Relaxed structures from a DFT study of these cases:
- a 2-atom Cu cluster on TiN(111), with a full layer of O in the places of the next N, and H on one O in three
- a single Cu adatom on TiN(111), with a full layer of O in the places of the next N, and H on one O in three
- a 3-atom Cu cluster on TiN(111), with a full layer of O in the places of the next N, and H on one O in three
- a 4-atom Cu cluster on TiN(111), with a full layer of O in the places of the next N, and H on one O in three
- a 5-atom Cu cluster on TiN(111), with a full layer of O in the places of the next N, and H on one O in three
- a 6-atom Cu cluster on TiN(111), with a full layer of O in the places of the next N, and H on one O in three

They can include metastable forms and reference structures, such as a clean host or a free molecule. Learned potentials proposed many of the starting structures, and made any amorphous part.

A slab (Cu3H4N36O24Ti48), relaxed in r2SCAN+rVV10 with the first 48 atoms held:
115
Lattice="10.3475 0 0 -5.1737 8.9612 0 0 0 28.8" pbc="T T F"
O 4.307 1.491 2
O 9.481 1.491 2
O 1.72 2.984 2
O 6.894 2.984 2
O -0.866 4.478 2
O 4.307 4.478 2
O 1.72 5.971 2
O 6.894 5.971 2
O -0.866 7.465 2
O 4.307 7.465 2
O -3.454 8.958 2
O 1.72 8.958 2
Ti 0.858 1.491 2.95
Ti 6.032 1.491 2.95
Ti 3.445 2.984 2.95
Ti 8.618 2.984 2.95
Ti 0.858 4.478 2.95
Ti 6.032 4.478 2.95
Ti -1.729 5.971 2.95
Ti 3.445 5.971 2.95
Ti 0.858 7.465 2.95
Ti 6.031 7.465 2.95
Ti -1.729 8.958 2.95
Ti 3.445 8.958 2.95
N 2.583 1.491 4.17
N 7.756 1.491 4.17
N -0.004 2.984 4.17
N 5.17 2.984 4.17
N 2.583 4.478 4.17
N 7.756 4.478 4.17
N -0.004 5.971 4.17
N 5.17 5.971 4.17
N -2.591 7.465 4.17
N 2.583 7.465 4.17
N -0.004 8.958 4.17
N 5.17 8.958 4.17
Ti 4.307 1.491 5.389
Ti 9.481 1.491 5.389
Ti 1.72 2.984 5.389
Ti 6.894 2.984 5.389
Ti -0.866 4.478 5.389
Ti 4.307 4.478 5.389
Ti 1.72 5.971 5.389
Ti 6.894 5.971 5.389
Ti -0.866 7.465 5.389
Ti 4.307 7.465 5.389
Ti -3.454 8.958 5.389
Ti 1.72 8.958 5.389
N 0.857 1.492 6.617
N 6.033 1.494 6.615
N 3.447 2.981 6.616
N 8.622 2.985 6.615
N 0.855 4.475 6.615
N 6.029 4.475 6.614
N -1.732 5.976 6.614
N 3.441 5.971 6.615
N 0.861 7.465 6.614
N 6.033 7.464 6.616
N -1.73 8.956 6.616
N 3.446 8.955 6.616
Ti 5.17 0 7.842
Ti 2.579 1.486 7.847
Ti 7.762 1.49 7.84
Ti 2.58 4.472 7.842
Ti 7.755 4.479 7.839
Ti -0.005 5.971 7.838
Ti 5.167 5.971 7.842
Ti -5.173 8.959 7.846
Ti -0.002 2.979 7.86
Ti 5.167 2.982 7.855
Ti -2.595 7.47 7.862
Ti 2.584 7.464 7.854
N 4.316 1.501 9.07
N 9.48 1.5 9.068
N 1.712 2.989 9.069
N 6.883 2.984 9.071
N -0.861 4.467 9.071
N 4.316 4.473 9.066
N -3.446 5.977 9.066
N 1.726 5.98 9.072
N -0.877 7.461 9.065
N 4.293 7.461 9.069
N -3.448 8.948 9.074
N 1.72 8.947 9.064
Ti 3.498 0.045 10.227
Ti 8.625 0.058 10.226
Ti 0.881 1.449 10.205
Ti 3.387 3.007 10.229
Ti 5.964 7.442 10.227
Ti 6.075 1.42 10.255
Ti 8.536 2.985 10.255
Ti 0.897 4.549 10.255
Ti 6.073 4.551 10.255
Ti -1.688 5.9 10.251
Ti 3.484 5.898 10.257
Ti 0.774 7.465 10.253
O 2.62 1.506 11.345
O 7.759 1.49 11.283
O 2.58 4.474 11.284
O 7.756 4.478 11.278
O -0.005 5.971 11.277
O 5.167 5.972 11.283
O 5.136 8.931 11.34
O -0.002 8.959 11.281
O -0.008 2.988 11.391
O 5.177 2.989 11.387
O -2.59 7.465 11.388
O 2.573 7.461 11.386
H 5.2 3.004 12.349
H 2.54 7.459 12.348
H -0.009 2.986 12.357
H -2.576 7.449 12.352
Cu 0.227 0.248 13.148
Cu 2.214 1.422 13.148
Cu 1.118 1.006 15.105

A slab (Cu3H4N36O24Ti48), relaxed in RPBE with the first 48 atoms held:
115
Lattice="10.3475 0 0 -5.1737 8.9612 0 0 0 28.8" pbc="T T F"
O 4.307 1.491 2
O 9.481 1.491 2
O 1.72 2.984 2
O 6.894 2.984 2
O -0.866 4.478 2
O 4.307 4.478 2
O 1.72 5.971 2
O 6.894 5.971 2
O -0.866 7.465 2
O 4.307 7.465 2
O -3.454 8.958 2
O 1.72 8.958 2
Ti 0.858 1.491 2.95
Ti 6.032 1.491 2.95
Ti 3.445 2.984 2.95
Ti 8.619 2.984 2.95
Ti 0.858 4.478 2.95
Ti 6.032 4.478 2.95
Ti -1.729 5.971 2.95
Ti 3.445 5.971 2.95
Ti 0.858 7.465 2.95
Ti 6.031 7.465 2.95
Ti -1.729 8.958 2.95
Ti 3.445 8.958 2.95
N 2.583 1.491 4.17
N 7.756 1.491 4.17
N -0.004 2.984 4.17
N 5.17 2.984 4.17
N 2.583 4.478 4.17
N 7.756 4.478 4.17
N -0.004 5.971 4.17
N 5.17 5.971 4.17
N -2.591 7.465 4.17
N 2.583 7.465 4.17
N -0.004 8.958 4.17
N 5.17 8.958 4.17
Ti 4.307 1.491 5.389
Ti 9.481 1.491 5.389
Ti 1.72 2.984 5.389
Ti 6.894 2.984 5.389
Ti -0.866 4.478 5.389
Ti 4.307 4.478 5.389
Ti 1.72 5.971 5.389
Ti 6.894 5.971 5.389
Ti -0.866 7.465 5.389
Ti 4.307 7.465 5.389
Ti -3.454 8.958 5.389
Ti 1.72 8.958 5.389
N 6.035 1.491 6.647
N 3.446 2.983 6.649
N 6.035 4.474 6.643
N -1.728 5.973 6.649
N 3.44 5.971 6.643
N 0.857 7.462 6.647
N 6.034 7.469 6.643
N -1.731 8.96 6.647
N 3.443 8.958 6.649
N 0.854 1.498 6.652
N -1.72 2.984 6.652
N 0.854 4.471 6.652
Ti -0.003 0.003 7.889
Ti 2.574 1.493 7.911
Ti 7.763 1.498 7.911
Ti -0.004 2.984 7.939
Ti 5.171 2.981 7.902
Ti 2.577 4.476 7.889
Ti 7.761 4.473 7.889
Ti -0.001 5.963 7.911
Ti 5.17 5.971 7.879
Ti -2.589 7.467 7.902
Ti 2.58 7.465 7.902
Ti -0.004 8.958 7.88
N 4.315 1.502 9.143
N 6.891 2.977 9.138
N 4.303 4.46 9.12
N -3.436 5.976 9.12
N 1.716 5.977 9.139
N -0.88 7.466 9.143
N 4.294 7.478 9.121
N 1.726 8.946 9.143
N -3.446 8.96 9.138
N -0.859 1.504 9.166
N 1.705 2.984 9.166
N -0.859 4.464 9.166
Ti 3.488 0.073 10.342
Ti 6.076 1.416 10.342
Ti 6.075 4.518 10.275
Ti 3.459 5.914 10.277
Ti 0.771 7.464 10.342
Ti 5.976 7.482 10.276
Ti 8.661 0.064 10.356
Ti 0.891 1.417 10.368
Ti 3.366 2.988 10.355
Ti 8.538 2.993 10.368
Ti 0.906 4.543 10.368
Ti -1.692 5.901 10.355
O 5.17 5.971 11.305
O 2.587 1.489 11.408
O 7.752 1.488 11.408
O -0.005 5.976 11.408
O -0.004 8.959 11.392
O -0.004 2.984 11.548
O 5.172 2.967 11.5
O 2.659 4.51 11.514
O 7.689 4.528 11.515
O -2.577 7.476 11.501
O 2.566 7.471 11.501
O 5.16 8.875 11.514
H -0.005 2.984 12.517
H 5.192 2.97 12.474
H -2.589 7.494 12.474
H 2.558 7.452 12.475
Cu 3.942 5.265 13.282
Cu 6.4 5.257 13.272
Cu 5.177 7.387 13.279

A slab (Cu3H4N36O24Ti48), relaxed in PBEsol with the first 48 atoms held:
115
Lattice="10.3475 0 0 -5.1737 8.9612 0 0 0 28.8" pbc="T T F"
O 4.307 1.491 2
O 9.481 1.491 2
O 1.72 2.984 2
O 6.894 2.984 2
O -0.866 4.478 2
O 4.307 4.478 2
O 1.72 5.971 2
O 6.894 5.971 2
O -0.866 7.465 2
O 4.307 7.465 2
O -3.454 8.958 2
O 1.72 8.958 2
Ti 0.858 1.491 2.95
Ti 6.032 1.491 2.95
Ti 3.445 2.984 2.95
Ti 8.619 2.984 2.95
Ti 0.858 4.478 2.95
Ti 6.032 4.478 2.95
Ti -1.729 5.971 2.95
Ti 3.445 5.971 2.95
Ti 0.858 7.465 2.95
Ti 6.031 7.465 2.95
Ti -1.729 8.958 2.95
Ti 3.445 8.958 2.95
N 2.583 1.491 4.17
N 7.756 1.491 4.17
N -0.004 2.984 4.17
N 5.17 2.984 4.17
N 2.583 4.478 4.17
N 7.756 4.478 4.17
N -0.004 5.971 4.17
N 5.17 5.971 4.17
N -2.591 7.465 4.17
N 2.583 7.465 4.17
N -0.004 8.958 4.17
N 5.17 8.958 4.17
Ti 4.307 1.491 5.389
Ti 9.481 1.491 5.389
Ti 1.72 2.984 5.389
Ti 6.894 2.984 5.389
Ti -0.866 4.478 5.389
Ti 4.307 4.478 5.389
Ti 1.72 5.971 5.389
Ti 6.894 5.971 5.389
Ti -0.866 7.465 5.389
Ti 4.307 7.465 5.389
Ti -3.454 8.958 5.389
Ti 1.72 8.958 5.389
N 3.444 0.001 6.601
N 0.854 1.501 6.607
N 6.036 1.49 6.602
N -1.718 2.983 6.607
N 3.446 2.983 6.604
N 0.851 4.469 6.607
N 6.036 4.472 6.597
N -1.728 5.973 6.604
N 3.437 5.971 6.597
N -4.312 7.471 6.597
N 0.855 7.462 6.602
N 3.443 8.958 6.604
Ti -0.002 0.006 7.812
Ti 2.572 1.493 7.836
Ti 7.763 1.499 7.836
Ti 5.174 2.977 7.83
Ti 2.574 4.475 7.812
Ti 7.763 4.471 7.812
Ti -0.001 5.961 7.836
Ti 5.17 5.971 7.789
Ti -2.587 7.472 7.83
Ti 2.575 7.465 7.83
Ti -0.004 8.958 7.806
Ti -0.004 2.984 7.876
N 1.732 0.004 9.029
N 4.314 1.502 9.039
N 6.894 2.971 9.029
N 4.301 4.457 9.005
N -3.432 5.976 9.005
N 1.709 5.978 9.029
N -0.88 7.465 9.04
N 4.293 7.481 9.005
N 1.727 8.947 9.04
N -0.86 1.506 9.064
N 1.704 2.983 9.064
N -0.857 4.465 9.064
Ti 6.075 4.506 10.123
Ti 3.447 5.92 10.122
Ti 5.986 7.489 10.123
Ti 3.488 0.074 10.213
Ti 8.66 0.067 10.225
Ti 0.892 1.412 10.236
Ti 6.077 1.416 10.213
Ti 3.364 2.985 10.224
Ti 8.534 2.995 10.236
Ti 0.91 4.546 10.236
Ti -1.688 5.901 10.224
Ti 0.77 7.464 10.213
O 5.169 5.972 11.085
O 2.588 1.49 11.246
O 7.753 1.486 11.246
O -0.006 5.976 11.246
O -0.004 8.958 11.229
O 5.173 2.972 11.321
O -2.582 7.474 11.321
O 2.571 7.468 11.321
O -0.004 2.984 11.367
O 2.679 4.519 11.366
O 7.673 4.54 11.367
O 5.157 8.855 11.366
H -0.004 2.984 12.339
H 5.202 3.03 12.3
H 2.606 7.415 12.3
H -2.646 7.469 12.3
Cu 3.959 5.277 12.857
Cu 6.379 5.265 12.856
Cu 5.178 7.366 12.857

A slab (Cu3H4N36O24Ti48), relaxed in RPBE with the first 48 atoms held:
115
Lattice="10.3475 0 0 -5.1737 8.9612 0 0 0 28.8" pbc="T T F"
O 4.307 1.491 2
O 9.481 1.491 2
O 1.72 2.984 2
O 6.894 2.984 2
O -0.866 4.478 2
O 4.307 4.478 2
O 1.72 5.971 2
O 6.894 5.971 2
O -0.866 7.465 2
O 4.307 7.465 2
O -3.454 8.958 2
O 1.72 8.958 2
Ti 0.858 1.491 2.95
Ti 6.032 1.491 2.95
Ti 3.445 2.984 2.95
Ti 8.619 2.984 2.95
Ti 0.858 4.478 2.95
Ti 6.032 4.478 2.95
Ti -1.729 5.971 2.95
Ti 3.445 5.971 2.95
Ti 0.858 7.465 2.95
Ti 6.031 7.465 2.95
Ti -1.729 8.958 2.95
Ti 3.445 8.958 2.95
N 2.583 1.491 4.17
N 7.756 1.491 4.17
N -0.004 2.984 4.17
N 5.17 2.984 4.17
N 2.583 4.478 4.17
N 7.756 4.478 4.17
N -0.004 5.971 4.17
N 5.17 5.971 4.17
N -2.591 7.465 4.17
N 2.583 7.465 4.17
N -0.004 8.958 4.17
N 5.17 8.958 4.17
Ti 4.307 1.491 5.389
Ti 9.481 1.491 5.389
Ti 1.72 2.984 5.389
Ti 6.894 2.984 5.389
Ti -0.866 4.478 5.389
Ti 4.307 4.478 5.389
Ti 1.72 5.971 5.389
Ti 6.894 5.971 5.389
Ti -0.866 7.465 5.389
Ti 4.307 7.465 5.389
Ti -3.454 8.958 5.389
Ti 1.72 8.958 5.389
N 6.034 1.494 6.647
N 3.446 2.981 6.649
N 8.623 2.985 6.647
N 0.856 4.475 6.647
N 6.029 4.476 6.646
N -1.732 5.976 6.646
N 3.442 5.971 6.647
N 0.862 7.467 6.646
N 6.033 7.465 6.648
N -1.73 8.957 6.648
N 3.447 8.956 6.649
N 0.857 1.492 6.65
Ti 5.168 0.002 7.896
Ti 2.579 1.487 7.902
Ti 7.762 1.49 7.896
Ti -0.001 2.98 7.912
Ti 5.168 2.982 7.906
Ti 2.581 4.473 7.895
Ti 7.757 4.478 7.889
Ti -0.004 5.972 7.89
Ti 5.166 5.975 7.896
Ti -2.595 7.472 7.913
Ti 2.586 7.466 7.907
Ti -5.173 8.959 7.902
N -0.864 1.5 9.145
N 4.316 1.501 9.145
N 1.712 2.987 9.144
N 6.883 2.984 9.144
N -0.86 4.468 9.141
N 4.314 4.471 9.14
N -3.447 5.979 9.138
N 1.726 5.981 9.143
N -0.876 7.463 9.138
N 4.294 7.462 9.145
N -3.448 8.95 9.15
N 1.723 8.949 9.14
Ti 3.495 0.048 10.321
Ti 8.635 0.059 10.327
Ti 0.884 1.446 10.309
Ti 6.077 1.421 10.349
Ti 3.384 3.002 10.326
Ti 8.537 2.987 10.343
Ti 0.897 4.55 10.343
Ti 6.073 4.551 10.344
Ti -1.688 5.901 10.339
Ti 3.483 5.898 10.348
Ti 5.963 7.447 10.322
Ti 0.774 7.466 10.344
O 7.758 1.492 11.404
O 2.581 4.478 11.404
O 7.757 4.479 11.398
O -0.005 5.971 11.398
O 5.168 5.971 11.404
O -0.003 8.96 11.405
O 2.615 1.503 11.491
O -0.01 2.995 11.518
O 5.181 2.993 11.519
O -2.586 7.455 11.513
O 2.57 7.459 11.519
O 5.143 8.938 11.492
H -0.022 3.018 12.488
H 5.214 3.023 12.486
H -2.574 7.431 12.483
H 2.53 7.439 12.486
Cu 0.264 0.148 13.37
Cu 2.325 1.335 13.369
Cu 1.295 0.745 15.399

A slab (Cu3H4N36O24Ti48), relaxed in PBEsol with the first 48 atoms held:
115
Lattice="10.3475 0 0 -5.1737 8.9612 0 0 0 28.8" pbc="T T F"
O 4.307 1.491 2
O 9.481 1.491 2
O 1.72 2.984 2
O 6.894 2.984 2
O -0.866 4.478 2
O 4.307 4.478 2
O 1.72 5.971 2
O 6.894 5.971 2
O -0.866 7.465 2
O 4.307 7.465 2
O -3.454 8.958 2
O 1.72 8.958 2
Ti 0.858 1.491 2.95
Ti 6.032 1.491 2.95
Ti 3.445 2.984 2.95
Ti 8.619 2.984 2.95
Ti 0.858 4.478 2.95
Ti 6.032 4.478 2.95
Ti -1.729 5.971 2.95
Ti 3.445 5.971 2.95
Ti 0.858 7.465 2.95
Ti 6.031 7.465 2.95
Ti -1.729 8.958 2.95
Ti 3.445 8.958 2.95
N 2.583 1.491 4.17
N 7.756 1.491 4.17
N -0.004 2.984 4.17
N 5.17 2.984 4.17
N 2.583 4.478 4.17
N 7.756 4.478 4.17
N -0.004 5.971 4.17
N 5.17 5.971 4.17
N -2.591 7.465 4.17
N 2.583 7.465 4.17
N -0.004 8.958 4.17
N 5.17 8.958 4.17
Ti 4.307 1.491 5.389
Ti 9.481 1.491 5.389
Ti 1.72 2.984 5.389
Ti 6.894 2.984 5.389
Ti -0.866 4.478 5.389
Ti 4.307 4.478 5.389
Ti 1.72 5.971 5.389
Ti 6.894 5.971 5.389
Ti -0.866 7.465 5.389
Ti 4.307 7.465 5.389
Ti -3.454 8.958 5.389
Ti 1.72 8.958 5.389
N 0.857 1.493 6.606
N 6.034 1.494 6.602
N -1.724 2.985 6.602
N 3.447 2.981 6.603
N 0.854 4.474 6.602
N 6.03 4.476 6.6
N -1.732 5.978 6.602
N 3.441 5.972 6.601
N 0.862 7.466 6.601
N 6.034 7.466 6.603
N -1.73 8.957 6.603
N 3.447 8.956 6.603
Ti 5.17 0 7.817
Ti 2.579 1.487 7.826
Ti 7.762 1.491 7.818
Ti -0.002 2.981 7.844
Ti 5.169 2.982 7.834
Ti 2.58 4.473 7.815
Ti 7.757 4.479 7.814
Ti -0.005 5.973 7.815
Ti 5.167 5.973 7.818
Ti -2.595 7.473 7.845
Ti 2.585 7.466 7.836
Ti -5.172 8.96 7.827
N -0.866 1.501 9.037
N 4.318 1.5 9.035
N 1.712 2.99 9.036
N 6.884 2.985 9.036
N -0.861 4.468 9.038
N 4.316 4.473 9.028
N -3.446 5.979 9.032
N 1.725 5.981 9.036
N -0.876 7.462 9.033
N 4.294 7.462 9.036
N -3.448 8.949 9.045
N 1.721 8.948 9.031
Ti 3.5 0.047 10.187
Ti 8.628 0.061 10.187
Ti 0.882 1.45 10.168
Ti 6.076 1.419 10.209
Ti 3.387 3.011 10.183
Ti 8.534 2.986 10.212
Ti 0.9 4.553 10.212
Ti 6.075 4.552 10.207
Ti -1.687 5.899 10.209
Ti 3.485 5.897 10.206
Ti 5.961 7.443 10.189
Ti 0.772 7.466 10.209
O 7.756 1.491 11.24
O 2.584 4.479 11.238
O 7.755 4.479 11.234
O -0.004 5.973 11.234
O 5.167 5.964 11.235
O -0.001 8.959 11.238
O 2.631 1.511 11.306
O -0.006 2.991 11.34
O 5.177 2.991 11.334
O -2.593 7.466 11.339
O 2.575 7.46 11.334
O 5.131 8.93 11.315
H 0.019 2.95 12.317
H 5.191 3.011 12.305
H -2.595 7.466 12.312
H 2.56 7.452 12.305
Cu 0.212 0.355 13.099
Cu 2.221 1.478 13.099
Cu 1.078 1.168 15.049

A slab (Cu4H4N36O24Ti48), relaxed in r2SCAN+rVV10 with the first 48 atoms held:
116
Lattice="10.3475 0 0 -5.1737 8.9612 0 0 0 28.8" pbc="T T F"
O 4.307 1.491 2
O 9.481 1.491 2
O 1.72 2.984 2
O 6.894 2.984 2
O -0.866 4.478 2
O 4.307 4.478 2
O 1.72 5.971 2
O 6.894 5.971 2
O -0.866 7.465 2
O 4.307 7.465 2
O -3.454 8.958 2
O 1.72 8.958 2
Ti 0.858 1.491 2.95
Ti 6.032 1.491 2.95
Ti 3.445 2.984 2.95
Ti 8.618 2.984 2.95
Ti 0.858 4.478 2.95
Ti 6.032 4.478 2.95
Ti -1.729 5.971 2.95
Ti 3.445 5.971 2.95
Ti 0.858 7.465 2.95
Ti 6.031 7.465 2.95
Ti -1.729 8.958 2.95
Ti 3.445 8.958 2.95
N 2.583 1.491 4.17
N 7.756 1.491 4.17
N -0.004 2.984 4.17
N 5.17 2.984 4.17
N 2.583 4.478 4.17
N 7.756 4.478 4.17
N -0.004 5.971 4.17
N 5.17 5.971 4.17
N -2.591 7.465 4.17
N 2.583 7.465 4.17
N -0.004 8.958 4.17
N 5.17 8.958 4.17
Ti 4.307 1.491 5.389
Ti 9.481 1.491 5.389
Ti 1.72 2.984 5.389
Ti 6.894 2.984 5.389
Ti -0.866 4.478 5.389
Ti 4.307 4.478 5.389
Ti 1.72 5.971 5.389
Ti 6.894 5.971 5.389
Ti -0.866 7.465 5.389
Ti 4.307 7.465 5.389
Ti -3.454 8.958 5.389
Ti 1.72 8.958 5.389
N 0.856 1.491 6.607
N 6.027 1.491 6.615
N 3.451 2.987 6.611
N 8.615 2.983 6.614
N 0.857 4.479 6.611
N 6.032 4.474 6.617
N -1.73 5.969 6.615
N 3.447 5.978 6.615
N 0.859 7.466 6.617
N 6.037 7.462 6.612
N -1.727 8.95 6.614
N 3.44 8.958 6.613
Ti 5.17 0.001 7.844
Ti 2.592 1.487 7.812
Ti 7.743 1.488 7.845
Ti -0.008 2.986 7.841
Ti 2.586 4.483 7.818
Ti 7.754 4.481 7.845
Ti -0.007 5.973 7.843
Ti 5.179 5.969 7.844
Ti 5.166 8.951 7.828
Ti 5.172 2.981 7.862
Ti -2.587 7.456 7.861
Ti 2.578 7.467 7.856
N 9.481 1.492 9.047
N 1.715 2.993 9.039
N -3.453 8.941 9.047
N 4.315 1.499 9.066
N 6.882 2.985 9.079
N -0.86 4.472 9.066
N 4.322 4.473 9.07
N -3.446 5.975 9.084
N 1.727 5.989 9.072
N -0.877 7.463 9.072
N 4.294 7.463 9.071
N 1.721 8.946 9.083
Ti 3.459 0.051 10.209
Ti 0.878 1.428 10.202
Ti 3.371 2.993 10.218
Ti 8.569 2.968 10.229
Ti 8.659 0.067 10.261
Ti 6.073 1.431 10.264
Ti 6.08 4.535 10.276
Ti 0.896 4.553 10.253
Ti -1.694 5.906 10.257
Ti 3.486 5.901 10.256
Ti 0.775 7.47 10.265
Ti 5.952 7.455 10.256
O 0.006 0.005 11.253
O 2.545 1.521 11.285
O 7.759 1.485 11.275
O 0.056 2.972 11.278
O 2.582 4.473 11.257
O 0.001 5.96 11.279
O 5.168 5.972 11.276
O 5.136 0.02 11.379
O 5.15 2.986 11.39
O -2.552 4.454 11.396
O -2.603 7.468 11.382
O 2.584 7.466 11.392
H 0.082 2.931 12.326
H -2.604 7.571 12.349
H 5.061 2.956 12.356
H 2.589 7.463 12.356
Cu 4.161 0.531 13.013
Cu -1.594 3.812 13.008
Cu 2.118 1.684 13.239
Cu 0.179 2.806 14.224

A slab (Cu4H4N36O24Ti48, net moment 0.8 μB), relaxed in r2SCAN+rVV10 with the first 48 atoms held:
116
Lattice="10.3475 0 0 -5.1737 8.9612 0 0 0 28.8" pbc="T T F"
O 4.307 1.491 2
O 9.481 1.491 2
O 1.72 2.984 2
O 6.894 2.984 2
O -0.866 4.478 2
O 4.307 4.478 2
O 1.72 5.971 2
O 6.894 5.971 2
O -0.866 7.465 2
O 4.307 7.465 2
O -3.454 8.958 2
O 1.72 8.958 2
Ti 0.858 1.491 2.95
Ti 6.032 1.491 2.95
Ti 3.445 2.984 2.95
Ti 8.618 2.984 2.95
Ti 0.858 4.478 2.95
Ti 6.032 4.478 2.95
Ti -1.729 5.971 2.95
Ti 3.445 5.971 2.95
Ti 0.858 7.465 2.95
Ti 6.031 7.465 2.95
Ti -1.729 8.958 2.95
Ti 3.445 8.958 2.95
N 2.583 1.491 4.17
N 7.756 1.491 4.17
N -0.004 2.984 4.17
N 5.17 2.984 4.17
N 2.583 4.478 4.17
N 7.756 4.478 4.17
N -0.004 5.971 4.17
N 5.17 5.971 4.17
N -2.591 7.465 4.17
N 2.583 7.465 4.17
N -0.004 8.958 4.17
N 5.17 8.958 4.17
Ti 4.307 1.491 5.389
Ti 9.481 1.491 5.389
Ti 1.72 2.984 5.389
Ti 6.894 2.984 5.389
Ti -0.866 4.478 5.389
Ti 4.307 4.478 5.389
Ti 1.72 5.971 5.389
Ti 6.894 5.971 5.389
Ti -0.866 7.465 5.389
Ti 4.307 7.465 5.389
Ti -3.454 8.958 5.389
Ti 1.72 8.958 5.389
N 0.856 1.494 6.615
N 6.028 1.492 6.618
N 3.45 2.986 6.614
N 8.62 2.982 6.618
N 0.856 4.476 6.615
N 6.032 4.474 6.617
N -1.731 5.971 6.617
N 3.445 5.976 6.616
N 0.86 7.464 6.617
N 6.036 7.466 6.614
N -1.73 8.956 6.615
N 3.442 8.958 6.616
Ti 2.585 1.496 7.842
Ti 2.582 4.478 7.837
Ti 7.759 4.476 7.842
Ti -0.009 5.97 7.847
Ti 5.173 5.971 7.841
Ti -0.003 8.956 7.842
Ti 5.168 8.957 7.838
Ti 7.747 1.489 7.854
Ti -0.008 2.987 7.858
Ti 5.173 2.982 7.862
Ti -2.586 7.461 7.862
Ti 2.581 7.468 7.856
N -0.862 1.501 9.073
N 4.316 1.503 9.072
N 1.713 2.977 9.063
N 6.883 2.985 9.076
N -0.862 4.462 9.072
N 4.31 4.468 9.07
N 1.733 5.977 9.064
N 6.893 5.98 9.066
N -0.872 7.469 9.065
N 4.291 7.467 9.072
N -3.454 8.949 9.064
N 1.728 8.955 9.072
Ti 3.464 0.065 10.226
Ti 0.916 4.515 10.222
Ti 6.059 4.542 10.243
Ti -1.707 5.921 10.203
Ti 0.812 7.477 10.211
Ti 8.658 0.073 10.261
Ti 0.902 1.421 10.256
Ti 6.07 1.436 10.256
Ti 3.364 2.984 10.258
Ti 8.545 2.978 10.253
Ti 3.49 5.903 10.258
Ti 5.946 7.467 10.255
O 2.586 1.491 11.277
O 7.753 1.49 11.286
O 2.586 4.478 11.276
O 0.041 5.948 11.298
O 5.173 5.974 11.28
O -2.611 7.476 11.347
O 5.169 8.96 11.273
O 5.155 0.002 11.364
O -0.003 2.984 11.389
O 5.164 2.988 11.394
O 7.741 4.48 11.367
O 2.582 7.467 11.388
H -2.553 7.44 12.327
H -0.009 2.983 12.353
H 5.154 2.999 12.357
H 2.561 7.481 12.352
Cu -0.316 6.144 13.116
Cu -2.445 5.14 13.168
Cu -0.487 8.494 13.174
Cu -1.821 7.02 14.536

A slab (Cu4H4N36O24Ti48), relaxed in RPBE with the first 48 atoms held:
116
Lattice="10.3475 0 0 -5.1737 8.9612 0 0 0 28.8" pbc="T T F"
O 4.307 1.491 2
O 9.481 1.491 2
O 1.72 2.984 2
O 6.894 2.984 2
O -0.866 4.478 2
O 4.307 4.478 2
O 1.72 5.971 2
O 6.894 5.971 2
O -0.866 7.465 2
O 4.307 7.465 2
O -3.454 8.958 2
O 1.72 8.958 2
Ti 0.858 1.491 2.95
Ti 6.032 1.491 2.95
Ti 3.445 2.984 2.95
Ti 8.619 2.984 2.95
Ti 0.858 4.478 2.95
Ti 6.032 4.478 2.95
Ti -1.729 5.971 2.95
Ti 3.445 5.971 2.95
Ti 0.858 7.465 2.95
Ti 6.031 7.465 2.95
Ti -1.729 8.958 2.95
Ti 3.445 8.958 2.95
N 2.583 1.491 4.17
N 7.756 1.491 4.17
N -0.004 2.984 4.17
N 5.17 2.984 4.17
N 2.583 4.478 4.17
N 7.756 4.478 4.17
N -0.004 5.971 4.17
N 5.17 5.971 4.17
N -2.591 7.465 4.17
N 2.583 7.465 4.17
N -0.004 8.958 4.17
N 5.17 8.958 4.17
Ti 4.307 1.491 5.389
Ti 9.481 1.491 5.389
Ti 1.72 2.984 5.389
Ti 6.894 2.984 5.389
Ti -0.866 4.478 5.389
Ti 4.307 4.478 5.389
Ti 1.72 5.971 5.389
Ti 6.894 5.971 5.389
Ti -0.866 7.465 5.389
Ti 4.307 7.465 5.389
Ti -3.454 8.958 5.389
Ti 1.72 8.958 5.389
N 0.856 1.493 6.641
N 6.027 1.492 6.647
N 3.451 2.987 6.644
N 8.617 2.984 6.648
N 0.857 4.479 6.645
N 6.032 4.474 6.649
N -1.73 5.97 6.649
N 3.447 5.978 6.647
N -4.31 7.463 6.645
N 0.859 7.466 6.65
N -1.728 8.951 6.646
N 3.441 8.958 6.646
Ti 5.171 0.001 7.898
Ti 2.59 1.488 7.873
Ti 7.744 1.49 7.899
Ti -0.007 2.987 7.896
Ti 5.173 2.982 7.913
Ti 2.585 4.482 7.876
Ti 7.756 4.482 7.899
Ti -0.006 5.973 7.898
Ti 5.18 5.971 7.896
Ti -2.587 7.458 7.913
Ti 2.578 7.467 7.905
Ti 5.168 8.953 7.882
N -0.864 1.494 9.125
N 4.314 1.5 9.14
N 1.712 2.992 9.119
N -0.861 4.472 9.142
N 4.322 4.472 9.143
N 1.726 5.99 9.146
N -0.877 7.464 9.149
N 4.295 7.463 9.141
N -3.452 8.943 9.123
N 6.882 2.984 9.152
N -3.446 5.974 9.156
N 1.721 8.946 9.154
Ti 3.462 0.058 10.314
Ti 8.658 0.067 10.348
Ti 0.889 1.427 10.31
Ti 3.37 2.987 10.318
Ti 8.562 2.97 10.326
Ti 0.896 4.551 10.343
Ti 3.487 5.901 10.345
Ti 5.954 7.457 10.345
Ti 6.066 1.429 10.356
Ti 6.08 4.536 10.367
Ti -1.694 5.904 10.352
Ti 0.775 7.471 10.36
O 0 0 11.373
O 2.551 1.515 11.412
O 7.756 1.483 11.391
O 0.044 2.97 11.433
O 2.586 4.477 11.376
O 0.002 5.965 11.398
O 5.169 5.973 11.396
O 5.131 0.022 11.507
O 5.153 2.987 11.517
O -2.548 4.453 11.524
O -2.604 7.469 11.511
O 2.587 7.464 11.521
H 5.051 2.932 12.486
H 0.047 2.95 12.46
H 2.613 7.456 12.491
H -2.601 7.584 12.481
Cu 4.264 0.506 13.335
Cu -1.666 3.882 13.306
Cu 2.195 1.692 13.623
Cu 0.117 2.841 14.553
